Relaxed structures from a DFT study of As on P's site at the In core of the 90° Shockley partial in InP (F-43m)

They can include metastable forms and reference structures, such as a clean host or a free molecule. Learned potentials proposed many of the starting structures, and made any amorphous part.

The defect in the dipole's cell (AsIn288P287, charge +3, net moment 1 μB), relaxed in r2SCAN:
576
Lattice="20.4103 -20.5032 0.021 22.9027 20.5032 -0.0398 0 0 16.707" pbc="T T T"
In 23.613 -16.652 0.019
In 18.698 -13.246 0.01
P 11.412 -10.683 0.024
In 8.959 -6.379 0.018
In 30.701 -6.416 0.018
P 30.782 -3.854 0.004
P 37.698 -3.924 -0.002
P 8.884 -3.807 0.021
In 3.971 -2.983 0.013
In 1.127 0.429 0.009
P 36.88 2.931 -0.007
P 17.413 6.44 -0.006
P 24.591 6.425 -0.012
P 31.876 6.354 0.038
In 34.302 7.234 -0.006
In 19.822 7.282 -0.012
In 27.016 7.269 -0.003
P 12.648 9.811 -0.015
P 19.833 9.829 -0.002
P 27.051 9.83 -0.007
In 15.043 10.646 0.028
In 22.233 10.694 -0.013
In 29.472 10.681 0.008
P 29.448 13.25 -0.012
P 22.184 13.25 -0.017
In 17.396 14.034 -0.007
In 24.589 14.103 -0.021
P 24.465 16.66 -0.036
In 19.645 17.495 -0.031
P 3.564 -0.442 0.081
In 8.3 0.454 0.056
In 31.862 3.776 0.11
P 15.008 13.188 0.085
In 33.187 -3.08 0.286
P 33.937 -0.612 0.9
P 36.01 -0.627 1.742
In 12.665 -6.375 2.049
P 12.74 -3.787 1.978
In 15.236 -3.01 2.043
P 30.045 -0.493 1.999
P 22.936 -0.432 2.044
In 40.864 0.446 2.044
In 25.384 0.451 1.981
In 11.533 0.688 2.013
In 9.042 7.319 2.034
P 17.63 -17.511 2.092
In 20.038 -16.651 2.1
P 19.912 -14.097 2.096
P 27.076 -14.046 2.075
In 15.027 -13.284 2.1
In 22.314 -13.24 2.096
P 15.035 -10.703 2.095
P 22.283 -10.684 2.087
P 29.443 -10.652 2.076
In 31.853 -9.875 2.084
In 10.206 -9.794 2.117
In 17.46 -9.843 2.094
In 24.678 -9.814 2.088
P 17.518 -7.271 2.095
P 24.718 -7.261 2.08
P 31.844 -7.344 2.088
P 10.22 -7.203 2.107
In 19.945 -6.419 2.084
In 27.116 -6.41 2.08
P 20.097 -3.854 2.082
P 27.223 -3.854 2.067
P 5.237 -3.814 2.111
In 36.518 -3.138 2.101
In 22.525 -2.974 2.069
In 29.621 -3.032 2.087
In 7.654 -2.922 2.138
P 15.749 -0.458 2.074
In 4.818 0.438 2.136
In 18.215 0.436 2.064
P 4.397 2.978 2.079
P 18.468 2.983 2.066
P 25.695 2.996 2.055
P 11.36 3.175 2.075
In 35.544 3.71 2.079
In 28.156 3.825 2.067
In 6.741 3.919 2.052
In 20.887 3.86 2.065
In 13.773 3.957 2.114
P 35.504 6.308 2.069
P 20.99 6.412 2.077
P 28.233 6.391 2.078
P 13.825 6.478 2.078
In 30.669 7.228 2.131
In 16.237 7.278 2.09
In 23.399 7.285 2.077
P 16.24 9.815 2.11
P 23.432 9.842 2.078
P 30.696 9.81 2.096
In 18.636 10.67 2.088
In 25.845 10.698 2.079
P 18.587 13.218 2.09
P 25.815 13.261 2.071
In 20.975 14.089 2.074
In 28.23 14.123 2.078
P 20.846 16.644 2.057
In 23.233 17.511 2.051
P 22.867 20.058 2.055
In 34.226 -6.527 2.22
P 7.304 -0.368 2.248
P 33.029 2.883 2.248
P 34.167 -3.993 2.408
In 32.351 0.416 2.646
In 28.825 0.432 4.031
In 37.093 0.425 3.991
In 11.591 -2.997 4.125
P 12.361 -0.505 4.052
P 26.436 -0.435 4.119
P 39.577 -0.438 4.059
In 21.762 0.441 4.141
P 22.059 2.989 4.149
P 36.851 2.967 4.148
In 39.291 3.83 4.132
In 24.49 3.86 4.143
P 10.237 6.553 4.139
P 24.451 16.652 4.144
In 19.645 17.527 4.133
P 21.235 -17.522 4.186
In 23.626 -16.657 4.192
P 16.276 -14.113 4.182
P 23.505 -14.105 4.184
In 18.694 -13.255 4.181
In 25.889 -13.236 4.182
P 11.416 -10.695 4.197
P 18.676 -10.694 4.177
P 25.85 -10.689 4.175
In 28.24 -9.85 4.169
In 13.833 -9.805 4.179
In 21.087 -9.837 4.175
P 21.139 -7.276 4.168
P 28.245 -7.314 4.169
P 13.864 -7.216 4.165
In 30.658 -6.579 4.182
In 16.308 -6.39 4.173
In 23.543 -6.403 4.166
In 9.017 -6.282 4.2
P 30.639 -4.059 4.16
P 37.709 -3.899 4.202
P 16.423 -3.809 4.17
P 23.683 -3.847 4.156
P 9.041 -3.664 4.208
In 3.949 -2.989 4.189
In 18.898 -2.99 4.161
In 26.089 -2.98 4.153
P 3.589 -0.44 4.189
P 19.303 -0.444 4.178
In 1.165 0.433 4.159
In 14.717 0.473 4.211
P 29.348 2.949 4.178
P 14.93 3.008 4.152
P 7.854 3.114 4.169
In 17.333 3.868 4.163
In 10.194 4.042 4.201
P 31.872 6.345 4.242
P 17.404 6.411 4.175
P 24.601 6.42 4.158
In 34.305 7.219 4.164
In 12.644 7.325 4.167
In 19.808 7.268 4.166
In 27.026 7.277 4.162
P 19.828 9.816 4.172
P 27.07 9.845 4.163
P 12.64 9.852 4.169
In 15.052 10.633 4.207
In 22.226 10.686 4.167
In 29.493 10.716 4.176
P 22.18 13.241 4.161
P 29.499 13.301 4.162
In 17.399 14.052 4.184
In 24.582 14.097 4.157
In 31.847 3.767 4.331
P 15.029 13.166 4.261
In 8.357 0.606 4.406
In 32.926 -3.117 4.486
P 32.25 -0.63 5.124
In 10.833 0.635 5.73
P 30.17 -0.626 5.942
P 36.129 -0.5 6.137
In 40.832 0.43 6.148
P 17.528 -7.261 6.248
P 20.1 -3.853 6.239
In 29.582 -3.119 6.234
In 22.527 -2.977 6.244
P 22.92 -0.434 6.23
In 25.34 0.464 6.228
P 18.475 2.979 6.249
P 25.673 3.006 6.241
P 11.414 3.079 6.198
In 13.786 3.925 6.224
In 20.892 3.854 6.242
In 28.12 3.855 6.237
P 13.829 6.457 6.238
In 9.04 7.328 6.245
In 23.402 7.274 6.246
P 25.803 13.243 6.244
In 20.977 14.1 6.246
In 28.216 14.097 6.245
P 20.842 16.657 6.225
In 23.23 17.523 6.229
P 22.871 20.073 6.197
P 17.605 -17.522 6.264
In 20.019 -16.665 6.27
P 19.901 -14.108 6.272
P 27.074 -14.05 6.286
In 22.304 -13.251 6.272
In 15.071 -13.241 6.272
P 15.054 -10.673 6.262
P 22.275 -10.693 6.266
P 29.441 -10.642 6.267
In 31.849 -9.854 6.285
In 10.211 -9.794 6.284
In 17.477 -9.828 6.262
In 24.669 -9.823 6.26
P 24.705 -7.271 6.257
P 31.845 -7.32 6.294
P 10.226 -7.201 6.284
In 12.666 -6.353 6.274
In 19.953 -6.415 6.252
In 27.104 -6.437 6.259
P 27.187 -3.886 6.253
P 5.205 -3.848 6.27
P 12.738 -3.757 6.289
In 15.236 -2.964 6.287
In 36.512 -3.046 6.274
In 7.609 -2.942 6.281
In 4.657 0.433 6.322
In 18.146 0.438 6.282
P 4.377 2.984 6.273
In 35.638 3.835 6.279
In 6.73 3.909 6.282
P 20.992 6.408 6.251
P 28.222 6.413 6.258
P 35.554 6.395 6.255
In 16.232 7.275 6.266
In 30.656 7.256 6.306
P 16.242 9.813 6.294
P 23.43 9.831 6.252
P 30.693 9.83 6.271
In 18.639 10.662 6.261
In 25.843 10.683 6.251
P 18.597 13.208 6.263
In 34.238 -6.516 6.364
P 7.05 -0.434 6.354
P 15.676 -0.413 6.371
P 33.216 2.938 6.43
P 34.192 -3.977 6.482
In 33.848 0.464 6.819
P 10.667 -0.438 8.092
P 26.63 -0.425 8.241
In 29.124 0.44 8.181
In 37.371 0.401 8.17
In 28.263 -9.788 8.349
P 13.895 -7.254 8.336
P 21.137 -7.267 8.345
In 16.333 -6.422 8.344
In 23.545 -6.398 8.345
P 16.479 -3.858 8.333
P 23.691 -3.835 8.334
In 11.284 -2.954 8.285
In 18.929 -3.004 8.336
In 26.099 -2.953 8.333
P 19.357 -0.464 8.317
P 39.762 -0.452 8.284
In 21.769 0.446 8.313
P 36.88 2.931 8.346
P 7.93 3 8.343
P 22.065 2.992 8.331
P 29.381 2.98 8.304
P 14.951 3.139 8.334
In 39.295 3.843 8.327
In 10.268 3.943 8.292
In 17.37 3.908 8.336
In 24.488 3.873 8.331
P 24.593 6.425 8.341
P 10.247 6.476 8.312
In 34.302 7.234 8.347
In 12.645 7.289 8.328
In 19.828 7.288 8.342
In 27.017 7.268 8.35
P 12.646 9.818 8.338
P 27.05 9.828 8.346
In 22.235 10.697 8.341
P 29.442 13.245 8.342
P 22.184 13.252 8.337
In 17.397 14.036 8.346
In 24.588 14.103 8.333
P 24.46 16.659 8.318
In 19.647 17.496 8.322
P 21.217 -17.524 8.364
In 23.603 -16.651 8.374
P 16.281 -14.102 8.365
P 23.504 -14.095 8.363
In 18.698 -13.247 8.362
In 25.877 -13.187 8.356
P 11.413 -10.683 8.378
P 18.675 -10.684 8.354
P 25.867 -10.641 8.352
In 13.84 -9.83 8.356
In 21.087 -9.83 8.353
P 28.299 -7.241 8.352
In 8.951 -6.385 8.373
In 30.701 -6.415 8.371
P 30.783 -3.852 8.357
P 37.699 -3.923 8.351
P 8.862 -3.816 8.376
In 3.965 -2.985 8.368
P 3.555 -0.444 8.43
In 1.121 0.428 8.361
In 8.222 0.442 8.43
P 17.426 6.444 8.35
P 31.876 6.354 8.391
P 19.837 9.835 8.352
In 15.043 10.649 8.382
In 29.47 10.678 8.362
P 15.008 13.19 8.438
In 14.64 0.634 8.469
In 31.862 3.776 8.463
In 33.188 -3.079 8.639
P 33.938 -0.611 9.254
In 11.941 0.642 9.975
P 36.011 -0.626 10.095
P 12.743 -3.756 10.302
In 25.394 0.453 10.329
P 17.629 -17.512 10.447
P 19.911 -14.097 10.45
P 27.074 -14.048 10.428
P 15.036 -10.705 10.448
P 22.282 -10.683 10.441
P 29.441 -10.65 10.429
In 31.851 -9.872 10.437
In 17.462 -9.846 10.445
In 24.677 -9.812 10.442
P 17.521 -7.275 10.44
P 24.717 -7.258 10.434
P 31.843 -7.342 10.442
In 19.947 -6.422 10.435
In 27.114 -6.406 10.436
In 12.665 -6.347 10.391
P 20.101 -3.857 10.43
P 27.222 -3.851 10.422
In 15.253 -2.982 10.394
In 22.528 -2.973 10.42
In 29.621 -3.031 10.441
P 15.848 -0.464 10.419
P 30.043 -0.491 10.352
P 22.951 -0.432 10.385
In 18.254 0.442 10.402
In 40.866 0.445 10.399
P 4.387 2.977 10.433
P 18.493 2.988 10.419
P 25.699 2.998 10.408
P 11.413 3.093 10.392
In 35.543 3.71 10.432
In 28.159 3.827 10.421
In 6.732 3.915 10.399
In 20.901 3.865 10.42
In 13.778 3.99 10.42
P 35.504 6.307 10.423
P 20.998 6.416 10.43
P 28.235 6.393 10.432
P 13.836 6.506 10.433
In 9.04 7.322 10.382
In 16.247 7.288 10.439
In 23.404 7.287 10.43
P 23.434 9.843 10.431
P 30.699 9.813 10.45
In 18.64 10.676 10.441
In 25.846 10.698 10.433
P 18.589 13.223 10.444
P 25.813 13.259 10.425
In 20.977 14.092 10.428
In 28.227 14.119 10.433
P 20.847 16.646 10.412
In 23.233 17.512 10.407
P 22.87 20.06 10.414
In 20.035 -16.651 10.456
In 15.027 -13.286 10.453
In 22.312 -13.239 10.451
In 10.209 -9.788 10.47
P 10.225 -7.196 10.458
P 5.228 -3.821 10.465
In 36.518 -3.138 10.454
In 7.644 -2.932 10.499
In 4.788 0.435 10.496
In 30.671 7.23 10.484
P 16.246 9.824 10.463
In 34.226 -6.526 10.573
P 7.256 -0.385 10.619
P 33.029 2.883 10.601
P 34.167 -3.992 10.762
In 32.349 0.417 10.999
P 12.382 -0.465 12.245
In 37.093 0.425 12.345
P 39.577 -0.437 12.414
In 28.825 0.433 12.386
P 21.233 -17.522 12.542
In 23.624 -16.657 12.547
P 16.275 -14.114 12.536
P 23.504 -14.105 12.539
In 18.693 -13.255 12.536
In 25.888 -13.235 12.532
P 11.416 -10.694 12.55
P 18.675 -10.693 12.531
P 25.849 -10.688 12.528
In 28.24 -9.85 12.523
In 13.832 -9.801 12.527
In 21.087 -9.836 12.529
P 21.138 -7.275 12.522
P 28.244 -7.314 12.524
P 13.864 -7.212 12.505
In 30.658 -6.58 12.537
In 16.313 -6.403 12.519
In 23.542 -6.401 12.52
In 9.024 -6.27 12.549
P 30.638 -4.059 12.514
P 16.435 -3.828 12.511
P 23.682 -3.844 12.51
In 3.949 -2.991 12.546
In 18.906 -2.996 12.51
In 26.089 -2.977 12.508
In 11.617 -2.944 12.453
P 19.365 -0.456 12.504
P 26.435 -0.432 12.475
In 1.164 0.433 12.523
In 21.805 0.443 12.49
In 14.741 0.456 12.498
P 14.936 3.002 12.467
P 22.07 2.993 12.507
P 29.349 2.95 12.532
P 36.851 2.967 12.503
P 7.862 3.113 12.508
In 39.291 3.83 12.487
In 17.332 3.866 12.501
In 24.498 3.864 12.499
In 10.217 4.014 12.481
P 17.41 6.411 12.524
P 24.606 6.423 12.512
P 10.243 6.534 12.472
In 34.305 7.22 12.518
In 12.643 7.332 12.514
In 19.812 7.269 12.517
In 27.03 7.28 12.516
P 19.83 9.818 12.525
P 27.074 9.849 12.517
P 12.639 9.858 12.523
In 22.228 10.687 12.52
In 29.497 10.721 12.529
P 22.18 13.242 12.515
P 29.505 13.305 12.515
In 17.399 14.053 12.538
In 24.582 14.097 12.512
P 24.451 16.653 12.499
In 19.645 17.528 12.488
P 37.709 -3.898 12.556
P 9.061 -3.653 12.556
P 3.587 -0.442 12.563
P 31.872 6.346 12.596
In 15.052 10.636 12.559
P 15.029 13.168 12.614
In 8.322 0.599 12.749
In 31.847 3.768 12.685
In 32.926 -3.117 12.84
P 32.249 -0.63 13.478
In 10.858 0.699 13.896
P 30.169 -0.626 14.297
P 36.128 -0.501 14.49
In 40.831 0.431 14.505
P 11.413 3.107 14.524
In 13.782 3.933 14.51
P 17.606 -17.522 14.619
In 20.02 -16.664 14.627
P 19.901 -14.107 14.627
P 27.078 -14.049 14.635
In 15.07 -13.239 14.625
In 22.304 -13.25 14.626
P 15.052 -10.671 14.613
P 22.275 -10.692 14.62
P 29.445 -10.653 14.615
In 31.85 -9.855 14.641
In 10.211 -9.792 14.637
In 17.476 -9.829 14.616
In 24.669 -9.823 14.614
P 17.526 -7.263 14.603
P 24.704 -7.271 14.611
P 31.844 -7.322 14.649
P 10.227 -7.199 14.634
In 12.667 -6.353 14.614
In 19.952 -6.416 14.608
In 27.104 -6.438 14.614
P 20.101 -3.853 14.595
P 27.186 -3.886 14.608
P 5.217 -3.845 14.624
P 12.738 -3.758 14.625
In 29.581 -3.119 14.588
In 15.241 -3.023 14.63
In 22.529 -2.976 14.599
In 36.511 -3.046 14.628
In 7.627 -2.948 14.628
P 15.771 -0.475 14.612
P 22.925 -0.433 14.598
In 18.235 0.435 14.591
In 25.344 0.465 14.589
P 4.386 2.983 14.624
P 18.47 2.984 14.599
P 25.675 3.008 14.599
In 35.638 3.836 14.632
In 6.738 3.913 14.62
In 20.892 3.857 14.595
In 28.121 3.856 14.593
P 20.992 6.409 14.605
P 28.223 6.415 14.613
P 35.554 6.396 14.608
P 13.834 6.461 14.585
In 9.049 7.315 14.58
In 16.236 7.279 14.608
In 23.403 7.276 14.6
P 16.243 9.816 14.646
P 23.431 9.833 14.606
P 30.694 9.832 14.625
In 18.64 10.663 14.613
In 25.844 10.684 14.605
P 18.598 13.209 14.617
P 25.807 13.245 14.598
In 20.978 14.1 14.6
In 28.22 14.099 14.598
P 20.843 16.657 14.58
In 23.231 17.523 14.584
P 22.869 20.073 14.557
In 34.237 -6.517 14.718
P 7.076 -0.439 14.73
In 4.677 0.433 14.687
In 30.657 7.257 14.66
P 34.192 -3.977 14.836
P 33.216 2.938 14.784
In 33.846 0.464 15.173
As 10.934 -0.356 16.444
In 29.123 0.439 16.538
In 37.368 0.401 16.523
P 39.758 -0.453 16.638
P 26.628 -0.426 16.603
In 10.251 3.952 16.615
P 21.224 -17.523 16.717
P 16.28 -14.1 16.718
P 23.508 -14.096 16.715
In 25.881 -13.188 16.707
P 18.673 -10.682 16.71
P 25.869 -10.643 16.704
In 13.839 -9.83 16.708
In 21.086 -9.829 16.708
In 28.266 -9.796 16.699
P 13.89 -7.253 16.686
P 21.136 -7.266 16.701
P 28.3 -7.248 16.703
In 16.332 -6.431 16.701
In 23.544 -6.398 16.7
P 16.481 -3.863 16.694
P 23.69 -3.836 16.69
In 11.323 -2.982 16.661
In 18.932 -3.005 16.691
In 26.099 -2.954 16.689
P 19.342 -0.461 16.687
In 21.762 0.445 16.679
In 15.018 0.675 16.681
P 7.926 3.003 16.691
P 22.058 2.991 16.686
P 29.381 2.979 16.659
P 14.898 3.152 16.674
In 39.294 3.844 16.681
In 17.357 3.908 16.687
In 24.484 3.873 16.686
P 10.248 6.481 16.663
In 12.648 7.281 16.677
